Relaxed structures from a DFT study of SiH3Cl adsorbed on Si(100)-(2×1), with one H on each dimer atom

They can include metastable forms and reference structures, such as a clean host or a free molecule. Learned potentials proposed many of the starting structures, and made any amorphous part.

A slab (ClH27Si57), relaxed in r2SCAN+rVV10 with the first 32 atoms held:
85
Lattice="10.8715 0 0 0 10.8715 0 0 0 27" pbc="T T F"
H 0.806 0.806 5.006
H 6.239 0.804 5
H 1.912 1.912 5.006
H 7.35 1.914 5
H 3.524 3.524 5.006
H 8.957 3.522 5
H 4.63 4.63 5.006
H 10.068 4.632 5
H 0.804 6.239 5
H 6.242 6.242 5.006
H 7.348 7.348 5.006
H 1.914 7.35 5
H 3.522 8.957 5
H 8.959 8.959 5.006
H 4.632 10.068 5
H 10.066 10.066 5.006
Si 0 0 5.928
Si 5.436 0 5.928
Si 2.718 2.718 5.928
Si 8.154 2.718 5.928
Si 0 5.436 5.928
Si 5.436 5.436 5.928
Si 2.718 8.154 5.928
Si 8.154 8.154 5.928
Si 4.077 1.359 7.287
Si 9.513 1.359 7.287
Si 1.359 4.077 7.287
Si 6.795 4.077 7.287
Si 4.077 6.795 7.287
Si 9.513 6.795 7.287
Si 1.359 9.513 7.287
Si 6.795 9.513 7.287
Si 8.13 0.023 8.644
Si 5.458 2.695 8.644
Si 10.849 2.742 8.644
Si 8.178 5.413 8.643
Si 2.694 5.459 8.644
Si 0.024 8.13 8.644
Si 5.412 8.177 8.643
Si 2.741 10.849 8.643
Si 1.36 1.36 9.918
Si 4.075 4.076 9.918
Si 6.795 6.795 9.916
Si 9.512 9.511 9.917
Si 6.794 1.359 10.084
Si 9.516 4.08 10.085
Si 1.358 6.794 10.086
Si 4.075 9.511 10.083
Si 0 0 11.23
Si 2.716 2.719 11.237
Si 5.436 5.436 11.23
Si 8.153 8.153 11.233
Si 8.156 2.72 11.48
Si 0.003 5.436 11.493
Si 2.718 8.152 11.487
Si 5.433 10.87 11.482
Si 9.591 1.287 12.718
Si 3.999 1.432 12.724
Si 1.437 3.999 12.737
Si 6.721 4.153 12.719
Si 4.155 6.716 12.725
Si 9.433 6.871 12.73
Si 6.867 9.436 12.722
Si 1.284 9.593 12.725
Si 2.209 0.509 13.949
Si 0.503 2.209 13.949
Si 4.94 3.216 13.939
Si 3.242 4.918 13.942
Si 7.641 5.942 13.945
Si 5.941 7.647 13.945
Si 10.351 8.677 13.93
Si 8.65 10.377 13.936
H 2.588 0.126 15.341
H 0.111 2.577 15.34
H 5.318 2.841 15.334
H 2.901 5.287 15.347
H 0.129 5.595 15.265
H 8.012 5.558 15.34
H 5.563 8.025 15.339
H 10.718 8.331 15.338
H 8.28 10.75 15.333
Si 0.346 6.01 16.671
H 1.446 6.991 16.764
H 9.97 6.56 17.242
Cl 0.874 4.344 17.754

A slab (ClH27Si57), relaxed in r2SCAN+rVV10 with the first 32 atoms held:
85
Lattice="10.8715 0 0 0 10.8715 0 0 0 27" pbc="T T F"
H 0.806 0.806 5.006
H 6.239 0.804 5
H 1.912 1.912 5.006
H 7.35 1.914 5
H 3.524 3.524 5.006
H 8.957 3.522 5
H 4.63 4.63 5.006
H 10.068 4.632 5
H 0.804 6.239 5
H 6.242 6.242 5.006
H 7.348 7.348 5.006
H 1.914 7.35 5
H 3.522 8.957 5
H 8.959 8.959 5.006
H 4.632 10.068 5
H 10.066 10.066 5.006
Si 0 0 5.928
Si 5.436 0 5.928
Si 2.718 2.718 5.928
Si 8.154 2.718 5.928
Si 0 5.436 5.928
Si 5.436 5.436 5.928
Si 2.718 8.154 5.928
Si 8.154 8.154 5.928
Si 4.077 1.359 7.287
Si 9.513 1.359 7.287
Si 1.359 4.077 7.287
Si 6.795 4.077 7.287
Si 4.077 6.795 7.287
Si 9.513 6.795 7.287
Si 1.359 9.513 7.287
Si 6.795 9.513 7.287
Si 8.13 0.023 8.643
Si 5.459 2.693 8.643
Si 10.849 2.742 8.644
Si 8.177 5.414 8.644
Si 2.695 5.46 8.643
Si 0.023 8.131 8.643
Si 5.413 8.178 8.644
Si 2.742 10.849 8.644
Si 1.36 1.36 9.918
Si 4.077 4.077 9.915
Si 6.796 6.796 9.919
Si 9.511 9.512 9.918
Si 6.792 1.355 10.085
Si 9.513 4.078 10.084
Si 1.361 6.797 10.083
Si 4.078 9.514 10.086
Si 0 0 11.23
Si 2.719 2.72 11.233
Si 5.436 5.435 11.23
Si 8.152 8.156 11.237
Si 8.151 2.716 11.479
Si 0.001 5.44 11.482
Si 2.719 8.155 11.486
Si 5.435 10.869 11.493
Si 9.584 1.281 12.717
Si 4 1.44 12.73
Si 1.436 4.006 12.722
Si 6.718 4.151 12.719
Si 4.155 6.716 12.723
Si 9.439 6.873 12.724
Si 6.872 9.435 12.737
Si 1.278 9.588 12.726
Si 2.193 0.523 13.93
Si 0.493 2.223 13.935
Si 4.929 3.231 13.946
Si 3.224 4.931 13.945
Si 7.655 5.933 13.938
Si 5.953 7.629 13.94
Si 10.361 8.664 13.949
Si 8.662 10.37 13.95
H 2.537 0.159 15.339
H 0.121 2.593 15.332
H 5.313 2.86 15.34
H 2.847 5.311 15.339
H 8.028 5.556 15.333
H 5.582 7.966 15.345
H 10.744 8.285 15.342
H 5.274 10.726 15.259
H 8.293 10.763 15.34
Si 4.864 10.501 16.665
H 3.867 9.414 16.753
H 4.336 0.879 17.253
Cl 6.529 9.936 17.734

A slab (ClH27Si57), relaxed in r2SCAN+rVV10 with the first 32 atoms held:
85
Lattice="10.8715 0 0 0 10.8715 0 0 0 27" pbc="T T F"
H 0.806 0.806 5.006
H 6.239 0.804 5
H 1.912 1.912 5.006
H 7.35 1.914 5
H 3.524 3.524 5.006
H 8.957 3.522 5
H 4.63 4.63 5.006
H 10.068 4.632 5
H 0.804 6.239 5
H 6.242 6.242 5.006
H 7.348 7.348 5.006
H 1.914 7.35 5
H 3.522 8.957 5
H 8.959 8.959 5.006
H 4.632 10.068 5
H 10.066 10.066 5.006
Si 0 0 5.928
Si 5.436 0 5.928
Si 2.718 2.718 5.928
Si 8.154 2.718 5.928
Si 0 5.436 5.928
Si 5.436 5.436 5.928
Si 2.718 8.154 5.928
Si 8.154 8.154 5.928
Si 4.077 1.359 7.287
Si 9.513 1.359 7.287
Si 1.359 4.077 7.287
Si 6.795 4.077 7.287
Si 4.077 6.795 7.287
Si 9.513 6.795 7.287
Si 1.359 9.513 7.287
Si 6.795 9.513 7.287
Si 8.131 0.023 8.644
Si 5.459 2.695 8.644
Si 10.849 2.742 8.643
Si 8.178 5.413 8.643
Si 2.694 5.459 8.644
Si 0.024 8.13 8.645
Si 5.412 8.177 8.643
Si 2.741 10.848 8.643
Si 1.359 1.359 9.916
Si 4.076 4.077 9.918
Si 6.795 6.795 9.916
Si 9.512 9.512 9.918
Si 6.794 1.359 10.083
Si 9.516 4.081 10.084
Si 1.359 6.795 10.087
Si 4.074 9.51 10.083
Si 0.001 0 11.231
Si 2.717 2.717 11.233
Si 5.435 5.437 11.232
Si 8.153 8.152 11.234
Si 8.157 2.721 11.478
Si 0.002 5.438 11.492
Si 2.717 8.152 11.49
Si 5.433 10.868 11.48
Si 9.589 1.288 12.718
Si 3.999 1.43 12.721
Si 1.439 3.999 12.731
Si 6.722 4.153 12.718
Si 4.154 6.716 12.73
Si 9.436 6.874 12.733
Si 6.866 9.435 12.721
Si 1.281 9.591 12.728
Si 2.212 0.506 13.948
Si 0.508 2.208 13.944
Si 4.941 3.213 13.934
Si 3.242 4.913 13.941
Si 7.643 5.942 13.943
Si 5.942 7.647 13.948
Si 10.35 8.68 13.939
Si 8.649 10.377 13.934
H 2.589 0.129 15.342
H 0.123 2.58 15.338
H 5.319 2.839 15.329
H 2.896 5.269 15.347
H 8.014 5.555 15.337
H 5.566 8.025 15.343
H 10.711 8.341 15.345
H 8.275 10.753 15.329
H 0.19 5.639 15.356
Si 0.236 5.805 16.828
H 9.82 6.332 17.323
Cl 1.713 7.151 17.312
H 0.559 4.515 17.474
